Relaxed structures: Ca2Pt3Cu

In Ca2Pt3Cu, a fraction x of the Ca atoms was replaced by Sr. Every composition used one cell of 12 atoms with 4 of these sites, and the atoms and the lattice relaxed.

Ca2Pt3Cu (R-3m), relaxed in vdW-DF3-opt2 (Quantum ESPRESSO):
{"group": "R-3m", "cell": {"a": 5.465, "c": 12.47}, "sites": [["Ca", "6c", 0, 0, 0.3745], ["Cu", "3a", 0, 0, 0], ["Pt", "9d", 0, 0.5, 0.5]]}

SrCa3Pt6Cu2 (R3m), relaxed in PBEsol (our DFT code):
{"group": "R3m", "cell": {"a": 5.457, "c": 25.122}, "sites": [["Ca", "3a", 0, 0, 0.188], ["Ca", "3a", 0, 0, 0.3126], ["Ca", "3a", 0, 0, 0.6865], ["Cu", "3a", 0, 0, 0.5002], ["Cu", "3a", 0, 0, 0], ["Pt", "9b", 0.0013, 0.5006, 0.2512], ["Pt", "9b", 0.167, 0.3339, 0.0823], ["Sr", "3a", 0, 0, 0.8124]]}

SrCaPt3Cu (R3m), relaxed in r2SCAN (our DFT code):
{"group": "R3m", "cell": {"a": 5.54, "c": 12.696}, "sites": [["Ca", "3a", 0, 0, 0.6263], ["Cu", "3a", 0, 0, 0.9995], ["Pt", "9b", 0.0008, 0.5004, 0.4996], ["Sr", "3a", 0, 0, 0.3754]]}

SrCaPt3Cu (R3m), relaxed in PBEsol (our DFT code):
{"group": "R3m", "cell": {"a": 5.485, "c": 12.656}, "sites": [["Ca", "3a", 0, 0, 0.6259], ["Cu", "3a", 0, 0, 0.9995], ["Pt", "9b", 0.0007, 0.5004, 0.4997], ["Sr", "3a", 0, 0, 0.3754]]}

SrCaPt3Cu (R3m), relaxed in vdW-DF3-opt2 (Quantum ESPRESSO):
{"group": "R3m", "cell": {"a": 5.524, "c": 12.676}, "sites": [["Ca", "3a", 0, 0, 0.6263], ["Cu", "3a", 0, 0, 0.9995], ["Pt", "9b", 0.0008, 0.5004, 0.4996], ["Sr", "3a", 0, 0, 0.3754]]}

SrCaPt3Cu (R3m), relaxed in LDA (VASP):
{"group": "R3m", "cell": {"a": 5.448, "c": 12.522}, "sites": [["Ca", "3a", 0, 0, 0.626], ["Cu", "3a", 0, 0, 0.9995], ["Pt", "9b", 0.0007, 0.5004, 0.4997], ["Sr", "3a", 0, 0, 0.3755]]}

SrCaPt3Cu (R3m), relaxed in HSE06 (our DFT code):
{"group": "R3m", "cell": {"a": 5.551, "c": 12.764}, "sites": [["Ca", "3a", 0, 0, 0.6261], ["Cu", "3a", 0, 0, 0.9995], ["Pt", "9b", 0.0008, 0.5004, 0.4997], ["Sr", "3a", 0, 0, 0.3754]]}

Sr3CaPt6Cu2 (R3m), relaxed in PBEsol (our DFT code):
{"group": "R3m", "cell": {"a": 5.51, "c": 25.508}, "sites": [["Ca", "3a", 0, 0, 0.8128], ["Cu", "3a", 0, 0, 0], ["Cu", "3a", 0, 0, 0.4997], ["Pt", "9b", 0.0006, 0.5003, 0.751], ["Pt", "9b", 0.1673, 0.3347, 0.5822], ["Sr", "3a", 0, 0, 0.1871], ["Sr", "3a", 0, 0, 0.3126], ["Sr", "3a", 0, 0, 0.6882]]}

Sr2Pt3Cu (R-3m), relaxed in r2SCAN (our DFT code):
{"group": "R-3m", "cell": {"a": 5.598, "c": 12.901}, "sites": [["Cu", "3a", 0, 0, 0], ["Pt", "9d", 0, 0.5, 0.5], ["Sr", "6c", 0, 0, 0.3749]]}

Sr2Pt3Cu (R-3m), relaxed in PBEsol (our DFT code):
{"group": "R-3m", "cell": {"a": 5.536, "c": 12.845}, "sites": [["Cu", "3a", 0, 0, 0], ["Pt", "9d", 0, 0.5, 0.5], ["Sr", "6c", 0, 0, 0.375]]}

Sr2Pt3Cu (R-3m), relaxed in vdW-DF3-opt2 (Quantum ESPRESSO):
{"group": "R-3m", "cell": {"a": 5.579, "c": 12.88}, "sites": [["Cu", "3a", 0, 0, 0], ["Pt", "9d", 0, 0.5, 0.5], ["Sr", "6c", 0, 0, 0.3749]]}

Sr2Pt3Cu (R-3m), relaxed in HSE06 (our DFT code):
{"group": "R-3m", "cell": {"a": 5.606, "c": 12.962}, "sites": [["Cu", "3a", 0, 0, 0], ["Pt", "9d", 0, 0.5, 0.5], ["Sr", "6c", 0, 0, 0.375]]}
